Relaxed structures: amorphous Fe68P23Co9

A learned potential made each cell by melting and quenching, and DFT then relaxed it at 0 K.

A cell of the glass, with its volume free (9 Co, 68 Fe and 23 P atoms), relaxed in r2SCAN:
100
Lattice="10.5319 0 0 0 10.5319 0 0 0 10.5319" pbc="T T T"
Fe 7.104 3.655 0.122
P 3.946 1.274 0.225
Fe 8.22 5.869 0.329
P 8.66 8.097 0.362
Fe 0.687 5.948 0.556
P 0.053 2.848 0.656
Fe 3.313 8.749 0.747
Fe 0.394 8.5 1.085
Fe 5.476 10.316 1.124
Fe 2.124 2.007 1.224
Fe 10.285 0.676 1.266
P 7.26 1.409 1.55
Fe 6.641 7.993 1.623
P 5.377 4.412 1.741
Fe 3.079 4.529 1.665
Fe 8.317 9.892 1.679
Fe 8.786 3.219 1.815
P 2.314 6.764 1.773
P 9.594 5.322 1.947
Fe 4.93 2.215 2.109
P 1.633 10.259 2.058
Fe 4.634 6.643 2.182
Co 0.764 3.911 2.465
Fe 7.264 5.272 2.533
Fe 8.809 7.395 2.63
P 4.71 8.916 2.819
Co 2.473 8.498 3.033
Fe 3.529 0.479 3.1
Fe 0.494 6.597 3.099
Co 6.286 0.135 3.328
Co 8.805 0.915 3.463
Fe 7.071 2.82 3.499
Co 2.964 2.953 3.529
Fe 10.466 9.324 3.491
Fe 1.11 1.284 3.653
P 9.906 2.714 3.753
Fe 2.558 5.461 3.791
Fe 4.901 4.548 3.98
Fe 6.556 6.945 4.041
Fe 9.268 4.839 4.111
Fe 8.143 9.071 4.212
Fe 4.954 1.911 4.571
Fe 3.993 7.408 4.574
Fe 1.471 7.563 5.016
Fe 1.157 3.351 5.118
Fe 9.377 7.16 5.112
Fe 1.877 9.864 5.167
Fe 4.341 9.889 5.175
Co 7.197 4.902 5.287
P 0.633 5.494 5.253
P 6.269 8.831 5.343
P 9.391 0.136 5.475
Co 2.848 1.389 5.504
Fe 6.959 0.54 5.693
Fe 8.881 2.457 5.697
P 6.665 2.809 5.772
P 5.124 5.989 5.877
Co 2.904 5.418 6.143
Fe 7.096 6.978 6.476
Fe 0.718 1.403 6.602
P 3.081 3.204 6.609
Fe 0.027 9.023 6.61
Fe 5.142 3.983 6.684
Fe 9.244 4.938 6.683
Fe 2.989 7.803 6.78
Fe 4.833 1.358 7.028
Fe 0.661 6.611 7.142
Fe 7.99 9.228 7.051
P 9.083 7.24 7.406
Fe 2.923 10.118 7.427
Fe 5.472 9.08 7.486
Fe 1.117 3.936 7.632
P 9.661 2.877 7.727
Fe 9.048 0.685 7.762
Fe 7.402 2.8 7.941
P 6.739 0.512 8.134
Fe 5.081 6.48 8.12
P 0.841 10.372 8.256
Fe 7.512 5.26 8.425
Fe 3.427 4.572 8.517
Fe 2.771 1.861 8.587
P 5.644 3.921 8.827
P 3.624 8.28 8.883
P 1.415 5.798 8.994
Fe 7.401 7.6 8.999
Fe 1.394 8.192 9.099
Fe 0.431 1.786 9.288
Fe 4.556 10.327 9.295
Fe 9.903 6.93 9.389
Fe 9.434 4.093 9.618
Fe 9.778 9.694 9.69
Co 6.026 1.656 9.887
Fe 7.274 9.844 9.972
Fe 8.596 1.542 10.086
Fe 1.732 3.869 10.14
Fe 3.297 6.329 10.233
Fe 5.367 8.117 10.187
Fe 1.924 10.46 10.267
Fe 4.246 3.466 10.471
Fe 5.782 5.81 10.482

A cell of the glass, with its volume free (9 Co, 68 Fe and 23 P atoms), relaxed in r2SCAN:
100
Lattice="10.5195 0 0 0 10.5195 0 0 0 10.5195" pbc="T T T"
Fe 2.338 4.137 0.24
Fe 7.101 2.41 0.327
Fe 0.443 8.008 0.297
P 6.03 9.279 0.324
Fe 8.169 0.146 0.421
Fe 6.072 4.612 0.485
Fe 7.912 8.14 0.471
P 2.297 9.061 0.63
P 7.928 5.952 0.693
Co 5.637 7.049 0.661
Fe 9.51 2.214 0.842
P 3.878 5.712 0.905
Fe 0.509 10.475 0.929
Fe 10.393 4.526 1.081
P 3.585 2.177 1.448
Co 5.434 0.603 1.539
P 9.411 9.083 1.726
Co 8.059 4.125 1.871
Co 1.89 6.298 1.864
Fe 2.844 0.15 1.95
Fe 1.318 2.38 1.979
Fe 9.673 6.741 2.028
Fe 4.214 8.558 1.983
Fe 5.637 2.928 2.312
Fe 3.151 4.077 2.547
Fe 7.766 1.72 2.641
Fe 7.222 9.793 2.627
Fe 0.982 8.763 2.756
Fe 9.797 0.477 2.91
Fe 6.852 7.303 2.886
Fe 4.558 6.144 2.971
P 6.426 4.903 3.12
Fe 9.826 3.195 3.214
P 0.974 4.698 3.168
P 2.778 7.482 3.603
P 5.012 10.031 3.555
P 1.364 0.859 3.717
Fe 3.698 1.505 3.72
Fe 8.983 8.481 3.914
Fe 8.648 5.666 4.005
Fe 2.773 9.627 4.133
Fe 0.462 6.825 4.165
Co 7.624 3.5 4.429
Fe 4.668 3.772 4.35
Fe 6.118 1.418 4.503
P 8.296 0.385 4.604
Fe 2.005 3.062 4.644
Fe 2.8 5.558 4.744
Co 4.612 7.936 4.997
Fe 0.153 9.802 4.995
Fe 5.855 5.747 5.13
P 7.554 7.299 5.12
Fe 6.646 9.388 5.072
Fe 10.247 1.882 5.216
Fe 10.372 4.49 5.331
Fe 4.364 10.398 5.741
Fe 1.944 8.053 5.78
P 4.025 2.118 5.919
Fe 2.048 0.59 6.125
Fe 9.715 7.221 6.194
Fe 8.087 2.068 6.264
Fe 5.979 3.346 6.262
P 1.424 5.891 6.467
Fe 8.024 4.977 6.572
Fe 3.656 4.336 6.68
Fe 8.643 9.827 6.667
Fe 1.442 3.035 7.005
Fe 6.607 7.338 6.99
Fe 6.207 0.908 7.062
Fe 3.779 6.775 7.11
P 0.615 9.35 7.116
P 5.501 9.184 7.177
Fe 10.468 0.995 7.439
P 9.586 3.216 7.382
P 5.716 5.341 7.43
Co 3.257 9.11 7.641
Fe 10.196 5.318 7.868
Fe 3.758 1.105 8.08
P 8.497 7.491 8.14
Fe 1.082 7.448 8.262
Fe 2.123 5.211 8.464
Fe 6.433 3.264 8.578
Fe 8.268 1.363 8.693
Co 7.198 9.353 8.69
P 3.026 3.219 8.767
Fe 5.105 7.97 9.06
Fe 9.636 9.293 9.055
Fe 1.582 9.866 9.12
Fe 6.974 6.06 9.155
Fe 4.443 5.175 9.312
Fe 5.97 0.711 9.437
Fe 0.453 3.211 9.361
P 10.362 0.949 9.67
Fe 8.567 4.084 9.651
Co 9.447 6.537 9.796
Fe 2.97 7.267 9.922
Fe 3.926 10.122 10.024
Fe 2.136 1.532 10.167
Fe 4.692 2.575 10.154
P 0.948 5.906 10.159

A cell of the glass, with its volume free (9 Co, 68 Fe and 23 P atoms), relaxed in r2SCAN:
100
Lattice="10.538 0 0 0 10.538 0 0 0 10.538" pbc="T T T"
Fe 6.831 5.2 0.242
Fe 2.242 7.983 0.256
P 7.343 0.754 0.39
Fe 2.888 4.242 0.411
Fe 9.459 1.949 0.524
Co 1.649 1.77 0.809
Fe 4.517 7.128 0.922
Fe 6.512 9.193 0.979
P 8.471 3.873 1.13
Co 6.589 2.66 1.178
Fe 0.633 10.047 1.214
Fe 0.364 4.016 1.303
P 6.959 6.98 1.546
Fe 3.671 10.018 1.466
Fe 9.366 6.046 1.634
P 0.365 7.799 1.588
Fe 3.897 2.205 1.678
Fe 4.923 4.796 1.738
Fe 1.977 6.02 1.873
Fe 8.725 8.496 1.973
Fe 8.437 0.525 2.326
Fe 5.835 0.51 2.543
P 0.045 1.332 2.589
Fe 7.25 4.78 2.779
Fe 2.316 8.349 2.858
Fe 1.76 2.751 3.006
Fe 2.097 0.321 3.135
P 3.953 6.573 3.106
Fe 5.686 8.234 3.077
Fe 9.416 3.492 3.261
P 0.865 4.795 3.416
Fe 5.672 3.006 3.463
Fe 3.491 4.288 3.594
Fe 10.455 9.631 3.558
Fe 10.484 7.168 3.728
P 4.096 9.838 3.712
Fe 7.971 6.86 3.759
Fe 7.895 9.492 4.073
P 7.097 1.398 4.238
Fe 3.683 1.792 4.317
Fe 5.671 5.586 4.459
Fe 2.055 6.281 4.511
Fe 9.248 1.219 4.578
Fe 7.62 3.64 4.899
Fe 9.936 5.2 5.112
Co 4.02 7.895 5.079
Fe 5.731 10.319 5.201
Co 1.187 1.209 5.263
Fe 1.467 8.793 5.282
Fe 2.015 3.651 5.411
Fe 6.532 7.892 5.403
P 10.161 3.013 5.585
Co 3.284 10.39 5.65
Fe 4.788 3.485 5.749
Fe 9.164 7.939 5.739
P 10.095 10.01 5.796
P 3.534 5.442 5.879
Fe 7.715 5.85 6.015
P 0.617 6.844 6.134
Fe 7.234 1.862 6.513
Fe 7.756 9.992 6.54
P 3.282 1.832 6.742
Fe 9.663 1.259 7
P 3.067 8.673 7.01
P 6.647 3.974 7.055
Fe 5.326 6.193 7.079
Co 8.968 3.947 7.209
Fe 5.4 8.793 7.268
Fe 1.149 2.543 7.441
Fe 1.464 10.512 7.473
Fe 0.903 5.077 7.636
P 7.551 7.738 7.576
P 6.057 0.488 7.734
Fe 3.2 4.091 7.777
Fe 9.553 6.52 7.829
Fe 9.475 9.29 8.03
Co 3.958 0.051 8.061
Fe 5.116 2.532 8.1
Fe 1.276 7.652 8.223
Fe 7.309 5.601 8.462
Fe 8.159 0.978 8.814
P 9.6 2.691 8.819
Co 3.729 7.64 8.811
Fe 7.048 9.486 9.122
P 2.528 5.824 9.18
Fe 7.252 3.216 9.27
Fe 0.356 0.923 9.357
Fe 2.96 1.998 9.356
Fe 4.749 5.31 9.458
Fe 6.038 7.39 9.477
Fe 1.007 3.531 9.619
P 0.482 9.189 9.615
Fe 9.3 4.795 9.725
Fe 2.521 10.231 9.885
Fe 8.475 7.415 10.043
P 4.608 9.14 10.111
Fe 5.172 0.86 10.275
P 4.979 3.215 10.337
Fe 0.579 6.192 10.264
Co 9.039 9.845 10.513

A cell of the glass, with its volume free (9 Co, 68 Fe and 23 P atoms), relaxed in r2SCAN:
100
Lattice="10.5259 0 0 0 10.5259 0 0 0 10.5259" pbc="T T T"
Fe 1.383 5.957 0.009
Fe 2.152 3.533 0.085
Fe 4.72 10.414 0.084
Fe 8.769 1.832 0.187
P 2.48 9.889 0.153
Fe 0.947 8.288 0.308
Fe 10.486 0.057 0.535
P 4.407 2.12 0.452
Fe 5.775 4.168 0.47
Fe 3.772 5.545 0.534
P 7.736 8.001 0.581
Fe 9.611 6.693 0.824
P 0.304 2.428 1.074
Fe 5.684 6.816 1.088
Fe 2.316 1.36 1.236
Fe 7.863 5.168 1.359
Fe 3.642 8.283 1.542
Co 6.229 1.495 1.736
Fe 6.272 9.321 1.774
Fe 0.148 4.747 1.855
Fe 9.45 8.783 2.011
P 2.366 4.944 2.152
Fe 8.388 0.571 2.285
Fe 9.043 2.917 2.32
Fe 4.156 3.385 2.26
Fe 1.335 7.138 2.316
Fe 1.379 9.698 2.401
Fe 4.097 0.008 2.458
P 6.581 3.398 2.766
Fe 7.54 7.296 2.78
Co 3.697 6.397 3.016
Fe 1.473 3.085 3.072
Fe 5.784 5.508 3.163
Fe 9.638 6.386 3.302
P 2.355 1.038 3.514
P 5.953 0.115 3.702
Fe 5.312 8.065 3.705
Co 8.028 4.728 3.769
P 9.753 10.14 3.846
P 10.095 4.09 4.013
Fe 2.816 8.488 3.975
Co 7.692 9.421 4.063
Fe 7.427 1.839 4.265
Fe 10.275 1.777 4.348
Fe 3.437 4.26 4.304
Fe 1.39 5.825 4.315
Fe 0.251 8.18 4.399
Fe 5.004 2.198 4.499
Co 3.822 10.51 5.025
Fe 7.335 6.759 5.09
Fe 1.099 10.447 5.083
Fe 6.389 4.242 5.337
Fe 2.594 2.175 5.428
Fe 4.77 6.193 5.461
Fe 9.478 5.573 5.691
Fe 0.836 3.712 5.761
P 4.278 8.471 5.9
Fe 8.658 0.548 6.008
Fe 8.869 3.124 5.966
P 7.896 8.79 6.076
Fe 6.073 10.316 6.085
P 2.614 5.069 6.24
Fe 2.033 8.763 6.418
P 6.672 2.128 6.477
P 0.229 7.205 6.484
Fe 4.46 3.816 6.612
Fe 0.307 1.355 6.911
Fe 10.127 9.336 7.013
P 2.478 0.588 7.074
P 6.818 5.815 7.142
Co 4.614 1.511 7.238
Fe 3.346 6.903 7.349
Co 8.605 7.231 7.408
Fe 5.96 7.946 7.435
Fe 2.314 3.101 7.713
P 10.484 3.39 7.858
Fe 8.763 4.772 7.929
Fe 0.922 5.42 7.85
Fe 3.876 9.537 7.948
Fe 6.427 3.812 8.082
Fe 7.802 9.718 8.064
Fe 8.513 2.129 8.267
Fe 1.288 7.744 8.489
P 5.793 10.445 8.533
Co 1.265 10.1 8.765
P 9.646 0.29 8.863
Fe 5.139 5.918 8.887
P 2.877 5.301 8.951
Fe 4.238 3.517 9.177
P 9.915 6.416 9.15
Fe 3.02 1.264 9.302
Co 0.574 1.981 9.436
Fe 6.278 1.874 9.62
Fe 7.479 6.157 9.582
Fe 9.442 8.627 9.567
Fe 3.557 7.756 9.684
Fe 5.903 8.427 9.786
P 7.705 3.704 9.923
Fe 9.879 4.25 10.124
Fe 7.564 10.324 10.397
